Relaxed structures from a DFT study of O on C's site next to O on C's site in C (Fd-3m)

They can include metastable forms, forms that only their symmetry keeps from distorting, and reference structures, such as a clean host or a free molecule. Many lattices were held, and may come from another functional. Learned potentials proposed many of the starting structures, and made any amorphous part.

A supercell with the defect (214 C and 2 O atoms, charge +2), relaxed in r2SCAN:
216
Lattice="0 0 10.6793 0 -10.6793 0 10.6793 0 0" pbc="T T T"
C 4.009 -10.235 0.446
C 7.577 -10.238 0.42
C 2.222 -8.461 0.449
C 5.782 -8.451 0.44
C 9.35 -8.465 0.42
C 0.445 -6.679 0.443
C 4.004 -6.677 0.445
C 7.562 -6.671 0.44
C 2.231 -4.903 0.447
C 5.789 -4.892 0.445
C 9.347 -4.898 0.446
C 4.014 -3.119 0.447
C 7.572 -3.11 0.45
C 5.79 -1.334 0.444
C 0.511 -10.246 0.51
C 0.457 -3.136 0.455
C 9.357 -1.4 0.51
C 2.247 -1.345 0.455
C 10.231 -9.368 1.323
C 3.119 -9.348 1.338
C 6.679 -9.338 1.328
C 1.335 -7.569 1.333
C 4.894 -7.564 1.334
C 8.45 -7.568 1.328
C 3.118 -5.789 1.336
C 6.676 -5.783 1.334
C 10.236 -5.789 1.334
C 1.344 -4.017 1.342
C 4.901 -4.006 1.336
C 8.46 -4.008 1.338
C 3.128 -2.232 1.342
C 6.681 -2.223 1.333
C 4.901 -0.445 1.334
C 8.48 -0.44 1.323
C 10.249 -2.259 1.369
C 1.37 -0.459 1.369
C 2.245 -10.238 2.243
C 5.791 -10.236 2.218
C 9.351 -10.24 2.226
C 0.451 -8.461 2.22
C 4.007 -8.454 2.224
C 7.566 -8.455 2.219
C 2.227 -6.678 2.225
C 5.785 -6.674 2.222
C 9.347 -6.68 2.218
C 0.449 -4.903 2.229
C 4.009 -4.897 2.225
C 7.566 -4.895 2.224
C 2.233 -3.121 2.231
C 5.79 -3.116 2.225
C 9.349 -3.133 2.243
C 0.457 -1.345 2.245
C 4.014 -1.338 2.229
C 7.572 -1.34 2.22
C 1.339 -9.348 3.118
C 4.897 -9.343 3.111
C 8.456 -9.344 3.11
C 3.116 -7.566 3.115
C 6.674 -7.563 3.11
C 10.233 -7.57 3.109
C 1.338 -5.789 3.116
C 4.896 -5.785 3.114
C 8.455 -5.786 3.111
C 3.12 -4.008 3.118
C 6.677 -4.005 3.115
C 10.239 -4.014 3.124
C 1.344 -2.232 3.127
C 4.901 -2.226 3.116
C 8.46 -2.228 3.118
C 3.126 -0.448 3.124
C 6.681 -0.443 3.109
C 10.24 -0.449 3.122
C 0.448 -10.235 4.007
C 4.008 -10.235 4.006
C 7.566 -10.233 3.999
C 2.226 -8.454 4.005
C 5.784 -8.452 3.999
C 9.345 -8.454 3.999
C 0.447 -6.677 4.002
C 4.005 -6.674 4.003
C 7.564 -6.672 3.999
C 2.227 -4.897 4.007
C 5.786 -4.894 4.003
C 9.347 -4.897 4.006
C 0.449 -3.119 4.012
C 4.009 -3.116 4.007
C 7.566 -3.114 4.005
C 2.231 -1.338 4.012
C 5.789 -1.335 4.002
C 9.347 -1.336 4.007
C 3.113 -9.343 4.896
C 6.671 -9.341 4.886
C 10.234 -9.342 4.891
C 1.335 -7.564 4.893
C 4.893 -7.562 4.891
C 8.452 -7.559 4.886
C 3.116 -5.785 4.895
C 6.674 -5.781 4.891
C 10.234 -5.782 4.892
C 1.338 -4.006 4.899
C 4.896 -4.004 4.895
C 8.455 -4.001 4.896
C 3.118 -2.226 4.899
C 6.676 -2.224 4.893
C 10.236 -2.224 4.899
C 1.336 -0.445 4.899
C 4.893 -0.443 4.892
C 8.454 -0.443 4.891
C 2.22 -10.236 5.789
C 5.776 -10.23 5.774
C 9.341 -10.229 5.776
C 0.442 -8.451 5.78
C 4.001 -8.452 5.782
C 7.558 -8.446 5.771
C 2.224 -6.674 5.783
C 5.782 -6.67 5.78
C 9.341 -6.664 5.774
C 0.447 -4.893 5.787
C 4.005 -4.894 5.784
C 7.564 -4.889 5.782
C 2.227 -3.116 5.788
C 5.785 -3.113 5.784
C 9.347 -3.109 5.789
C 0.446 -1.334 5.788
C 4.004 -1.335 5.787
C 7.562 -1.33 5.78
C 1.329 -9.339 6.678
C 4.887 -9.341 6.669
C 8.445 -9.333 6.653
C 3.111 -7.563 6.673
C 6.669 -7.557 6.667
C 10.232 -7.545 6.655
C 1.336 -5.783 6.674
C 4.893 -5.781 6.673
C 8.452 -5.776 6.669
C 3.116 -4.005 6.676
C 6.674 -4 6.673
C 10.234 -3.999 6.68
C 1.335 -2.223 6.679
C 4.894 -2.224 6.674
C 8.45 -2.218 6.678
C 3.11 -0.443 6.68
C 6.657 -0.441 6.655
C 10.229 -0.438 6.672
C 7.531 -10.22 7.529
C 9.331 -8.42 7.529
C 0.422 -10.239 7.575
C 4.001 -10.233 7.564
C 2.221 -8.455 7.565
C 5.773 -8.446 7.556
C 0.442 -6.671 7.56
C 4.001 -6.672 7.562
C 7.558 -6.662 7.556
C 2.226 -4.896 7.564
C 5.784 -4.889 7.562
C 9.345 -4.889 7.564
C 0.452 -3.11 7.57
C 4.007 -3.114 7.564
C 7.567 -3.109 7.565
C 2.222 -1.34 7.57
C 5.782 -1.33 7.56
C 9.35 -1.31 7.575
C 6.654 -9.333 8.443
C 10.224 -9.279 8.388
C 1.329 -7.568 8.448
C 8.445 -7.543 8.443
C 6.68 -2.218 8.449
C 8.39 -0.433 8.388
C 3.111 -9.345 8.455
C 4.887 -7.559 8.451
C 3.113 -5.786 8.454
C 6.671 -5.776 8.451
C 10.234 -5.781 8.452
C 1.339 -4.008 8.458
C 4.898 -4.001 8.454
C 8.456 -4 8.455
C 3.119 -2.228 8.458
C 10.231 -2.213 8.478
C 1.324 -0.44 8.478
C 4.892 -0.443 8.452
O 9.175 -10.064 9.173
C 2.228 -10.24 9.35
C 5.778 -10.229 9.339
C 0.422 -8.465 9.348
C 4.001 -8.454 9.343
C 7.531 -8.419 9.33
C 2.22 -6.68 9.345
C 5.776 -6.664 9.34
C 9.34 -6.667 9.339
C 0.448 -4.898 9.345
C 4.008 -4.897 9.345
C 7.566 -4.889 9.343
C 2.245 -3.134 9.347
C 5.791 -3.109 9.345
C 9.352 -3.116 9.35
C 4.009 -1.336 9.345
C 7.577 -1.31 9.348
C 0.512 -1.4 9.354
C 1.324 -9.368 10.229
C 4.892 -9.342 10.233
C 8.39 -9.278 10.223
C 3.11 -7.57 10.232
C 10.229 -7.562 10.228
C 6.656 -7.545 10.23
C 1.336 -5.789 10.235
C 4.893 -5.782 10.233
C 8.454 -5.781 10.233
C 3.126 -4.014 10.238
C 6.681 -3.999 10.232
C 10.24 -4.012 10.239
C 1.37 -2.259 10.248
C 4.901 -2.224 10.235
C 8.48 -2.213 10.229
C 3.123 -0.45 10.239
C 6.673 -0.438 10.228
O 10.405 -0.615 10.404
